Relaxed structures from a DFT study of Ge on Si's site next to interstitial N in Si (Fd-3m)

They can include metastable forms, forms that only their symmetry keeps from distorting, and reference structures, such as a clean host or a free molecule. Many lattices were held, and may come from another functional. Learned potentials proposed many of the starting structures, and made any amorphous part.

A supercell with the defect (1 Ge, 1 N and 215 Si atoms, net moment 1 μB), relaxed in HSE06:
217
Lattice="16.3327 0 0 0 0 16.3327 0 -16.3327 0" pbc="T T T"
Si 11.557 -15.65 0.689
Si 0.687 -15.645 0.691
Si 6.155 -15.647 0.689
Si 3.421 -12.91 0.692
Si 8.849 -12.93 0.676
Si 14.289 -12.918 0.688
Si 0.687 -10.178 0.682
Si 6.127 -10.205 0.682
Si 11.569 -10.21 0.676
Si 3.403 -7.482 0.672
Si 8.843 -7.489 0.68
Si 14.285 -7.517 0.689
Si 0.683 -4.775 0.688
Si 6.121 -4.764 0.673
Si 11.549 -4.782 0.692
Si 3.413 -2.044 0.687
Si 8.816 -2.048 0.681
Si 14.284 -2.048 0.691
Si 4.788 -14.282 2.035
Si 10.201 -14.288 2.047
Si 15.653 -14.282 2.04
Si 7.489 -11.568 2.04
Si 12.927 -11.562 2.046
Si 2.051 -11.541 2.033
Si 10.207 -8.851 2.04
Si 4.763 -8.841 2.039
Si 12.92 -6.15 2.033
Si 2.045 -6.132 2.044
Si 7.48 -6.125 2.039
Si 4.77 -3.406 2.044
Si 10.178 -3.413 2.032
Si 15.651 -3.412 2.039
Si 2.05 -0.68 2.039
Si 12.92 -0.682 2.04
Si 15.653 -8.85 2.054
Si 7.49 -0.681 2.053
Si 8.843 -15.652 3.407
Si 14.289 -15.65 3.391
Si 3.427 -15.647 3.379
Si 0.688 -12.905 3.378
Si 6.135 -12.925 3.411
Si 11.565 -12.926 3.4
Si 3.407 -10.195 3.411
Si 8.848 -10.21 3.404
Si 14.29 -10.204 3.406
Si 0.683 -7.494 3.403
Si 6.123 -7.485 3.403
Si 11.564 -7.497 3.41
Si 3.409 -4.771 3.398
Si 8.833 -4.769 3.411
Si 14.285 -4.789 3.377
Si 0.684 -2.045 3.389
Si 6.133 -2.044 3.403
Si 11.542 -2.048 3.377
Si 2.072 -14.261 4.707
Si 12.929 -14.29 4.75
Si 15.645 -6.141 4.746
Si 2.045 -3.407 4.746
Si 12.899 -3.433 4.705
Si 4.78 -0.674 4.747
Si 15.654 -0.681 4.739
Si 7.49 -14.29 4.774
Si 4.772 -11.56 4.767
Si 10.208 -11.57 4.768
Si 15.661 -11.558 4.751
Si 12.929 -8.851 4.774
Si 2.044 -8.841 4.777
Si 7.485 -8.847 4.762
Si 4.764 -6.125 4.77
Si 10.2 -6.132 4.767
Si 7.479 -3.405 4.778
Si 10.196 -0.689 4.752
Si 0.717 -15.618 6.04
Si 14.256 -2.078 6.036
Si 6.125 -15.651 6.13
Si 11.554 -15.652 6.092
Si 3.408 -12.924 6.118
Si 8.855 -12.931 6.134
Si 14.291 -12.915 6.092
Si 0.683 -10.208 6.131
Si 6.13 -10.203 6.131
Si 11.569 -10.215 6.134
Si 3.402 -7.475 6.139
Si 8.841 -7.492 6.13
Si 14.29 -7.485 6.131
Si 0.687 -4.79 6.084
Si 6.113 -4.764 6.14
Si 11.563 -4.768 6.119
Si 3.428 -2.048 6.085
Si 8.848 -2.044 6.132
Si 15.696 -14.262 7.398
Si 15.61 -3.448 7.381
Si 12.901 -0.725 7.395
Si 2.088 -0.639 7.385
Si 4.759 -14.286 7.488
Si 10.22 -14.303 7.485
Si 2.046 -11.574 7.49
Si 7.491 -11.569 7.49
Si 12.941 -11.582 7.484
Si 10.207 -8.851 7.49
Si 4.765 -8.842 7.49
Si 15.653 -8.846 7.491
Si 2.036 -6.106 7.492
Si 7.482 -6.127 7.49
Si 12.925 -6.12 7.488
Si 4.743 -3.399 7.494
Si 10.213 -3.407 7.491
Si 7.484 -0.682 7.492
Si 14.483 -15.845 8.603
Si 0.518 -1.879 8.573
Si 3.395 -15.655 8.841
Si 11.646 -13.008 8.84
Si 0.679 -12.941 8.844
Si 6.126 -12.928 8.848
Si 3.405 -10.207 8.849
Si 14.295 -10.214 8.85
Si 0.679 -7.476 8.848
Si 11.567 -7.486 8.849
Si 8.846 -4.766 8.85
Si 14.295 -4.755 8.84
Si 6.114 -2.04 8.849
Si 11.581 -2.039 8.844
Si 8.853 -15.656 8.85
Si 8.868 -10.229 8.854
Si 6.105 -7.466 8.854
Si 3.305 -4.67 8.868
N 15.668 -0.694 9.159
Ge 13.111 -14.474 10.168
Si 2.033 -14.303 10.214
Si 7.487 -14.292 10.206
Si 4.764 -11.57 10.212
Si 10.256 -11.618 10.196
Si 15.664 -11.572 10.209
Si 2.043 -8.839 10.205
Si 7.487 -8.847 10.203
Si 12.93 -8.85 10.206
Si 4.714 -6.076 10.192
Si 10.209 -6.124 10.212
Si 15.647 -6.115 10.207
Si 7.477 -3.406 10.206
Si 12.944 -3.393 10.214
Si 1.837 -3.202 10.168
Si 4.753 -0.676 10.208
Si 10.21 -0.693 10.208
Si 15.887 -0.911 10.856
Si 6.121 -15.651 11.566
Si 11.584 -15.697 11.579
Si 3.399 -12.935 11.57
Si 8.86 -12.938 11.563
Si 14.335 -12.947 11.578
Si 0.687 -10.204 11.566
Si 6.126 -10.204 11.567
Si 11.575 -10.221 11.563
Si 3.394 -7.465 11.562
Si 8.843 -7.487 11.568
Si 14.288 -7.484 11.565
Si 6.103 -4.756 11.562
Si 11.575 -4.759 11.572
Si 0.639 -4.708 11.556
Si 3.342 -2.001 11.555
Si 8.842 -2.049 11.566
Si 0.778 -15.545 11.782
Si 14.19 -2.138 11.78
Si 4.768 -14.291 12.936
Si 10.225 -14.301 12.917
Si 2.043 -11.565 12.932
Si 7.496 -11.568 12.921
Si 12.939 -11.588 12.915
Si 10.206 -8.857 12.921
Si 4.761 -8.833 12.92
Si 15.652 -8.845 12.922
Si 2.025 -6.087 12.9
Si 7.471 -6.123 12.92
Si 12.928 -6.13 12.936
Si 4.724 -3.386 12.898
Si 10.203 -3.405 12.933
Si 7.484 -0.681 12.922
Si 15.653 -14.23 13.033
Si 15.632 -3.465 13.039
Si 2.101 -0.661 13.038
Si 12.87 -0.682 13.03
Si 8.853 -15.657 14.281
Si 14.285 -15.647 14.332
Si 6.133 -12.926 14.285
Si 11.573 -12.934 14.286
Si 3.407 -10.199 14.283
Si 8.848 -10.209 14.29
Si 14.295 -10.216 14.278
Si 0.678 -7.469 14.271
Si 6.122 -7.483 14.288
Si 11.563 -7.496 14.284
Si 3.394 -4.755 14.28
Si 8.837 -4.769 14.283
Si 0.679 -2.042 14.325
Si 6.106 -2.04 14.269
Si 3.456 -15.634 14.363
Si 0.701 -12.887 14.352
Si 14.272 -4.819 14.363
Si 11.526 -2.062 14.351
Si 7.497 -14.29 15.641
Si 4.772 -11.56 15.644
Si 10.21 -11.572 15.647
Si 12.929 -8.859 15.64
Si 2.043 -8.831 15.633
Si 7.484 -8.847 15.649
Si 4.758 -6.119 15.642
Si 10.199 -6.133 15.644
Si 7.468 -3.404 15.632
Si 2.059 -14.275 15.684
Si 12.921 -14.282 15.671
Si 15.652 -11.539 15.68
Si 15.654 -6.161 15.686
Si 2.047 -3.408 15.666
Si 12.914 -3.42 15.684
Si 4.8 -0.683 15.685
Si 10.179 -0.681 15.679
Si 15.652 -0.68 15.679
